Relaxed structures from a DFT study of gaseous GeF3Cl; name: chlorotrifluorogermane

They can include metastable forms and fragments. An ion may have rearranged or come apart. Learned potentials proposed many of the starting structures.

The neutral form of GeF3Cl (1 Cl, 3 F and 1 Ge atoms, singlet), relaxed in ωB97X-D3(BJ):
5
pbc="F F F"
Ge -0.042 0.008 0.024
F 0.145 1.217 1.208
F -0.572 -1.408 0.805
F -1.274 0.507 -1.038
Cl 1.743 -0.324 -0.998

The cation of GeF3Cl (1 Cl, 3 F and 1 Ge atoms, charge +1, doublet), relaxed in ωB97X-D3(BJ):
5
pbc="F F F"
Ge -0.245 0.043 0.158
F 0.203 1.229 1.242
F -0.527 -1.471 0.799
F -1.167 0.516 -1.154
Cl 1.736 -0.317 -1.045

The anion of GeF3Cl (1 Cl, 3 F and 1 Ge atoms, charge -1, doublet), relaxed in ωB97X-D3(BJ):
5
pbc="F F F"
Ge 0.187 0.211 0.154
F -0.478 1.258 1.485
F -0.409 -1.326 0.791
F -1.068 0.58 -1.033
Cl 1.768 -0.723 -1.397
